Relaxed crystal structures

TiTaAlC (P-3m1), relaxed in r2SCAN:
{"group": "P-3m1", "cell": {"a": 3.065, "c": 13.835}, "sites": [["Ti", "2d", "1/3", "2/3", 0.0827], ["Ta", "2d", "1/3", "2/3", 0.4091], ["Al", "2d", "1/3", "2/3", 0.7537], ["C", "1a", 0, 0, 0], ["C", "1b", 0, 0, 0.5]]}

TiTaC2 (P-3m1), relaxed in r2SCAN:
{"group": "P-3m1", "cell": {"a": 3.115, "c": 15.22}, "sites": [["Ti", "1a", 0, 0, 0], ["Ti", "2d", "1/3", "2/3", 0.1611], ["Ta", "1b", 0, 0, 0.5], ["Ta", "2d", "1/3", "2/3", 0.6712], ["C", "2d", "1/3", "2/3", 0.9183], ["C", "2c", 0, 0, 0.2454], ["C", "2d", "1/3", "2/3", 0.4144]]}
